Relaxed crystal structures

TlS (R-3m), relaxed in r2SCAN+rVV10:
{"group": "R-3m", "cell": {"a": 3.974, "c": 21.679}, "sites": [["Tl", "3a", 0, 0, 0], ["Tl", "3b", 0, 0, 0.5], ["S", "6c", 0, 0, 0.2359]]}

ScBiSb2 (R-3m), relaxed in r2SCAN+rVV10:
{"group": "R-3m", "cell": {"a": 4.302, "c": 21.4}, "sites": [["Bi", "3a", 0, 0, 0], ["Sc", "3b", 0, 0, 0.5], ["Sb", "6c", 0, 0, 0.2436]]}

ScBi3 (R-3m), relaxed in r2SCAN+rVV10:
{"group": "R-3m", "cell": {"a": 4.409, "c": 21.762}, "sites": [["Bi", "3a", 0, 0, 0], ["Sc", "3b", 0, 0, 0.5], ["Bi", "6c", 0, 0, 0.2433]]}

ScTlPo2 (R-3m), relaxed in r2SCAN:
{"group": "R-3m", "cell": {"a": 4.371, "c": 24.747}, "sites": [["Tl", "3a", 0, 0, 0], ["Sc", "3b", 0, 0, 0.5], ["Po", "6c", 0, 0, 0.2355]]}

AgBiPo2 (R-3m), relaxed in r2SCAN+rVV10:
{"group": "R-3m", "cell": {"a": 4.494, "c": 21.292}, "sites": [["Ag", "3a", 0, 0, 0], ["Bi", "3b", 0, 0, 0.5], ["Po", "6c", 0, 0, 0.2571]]}
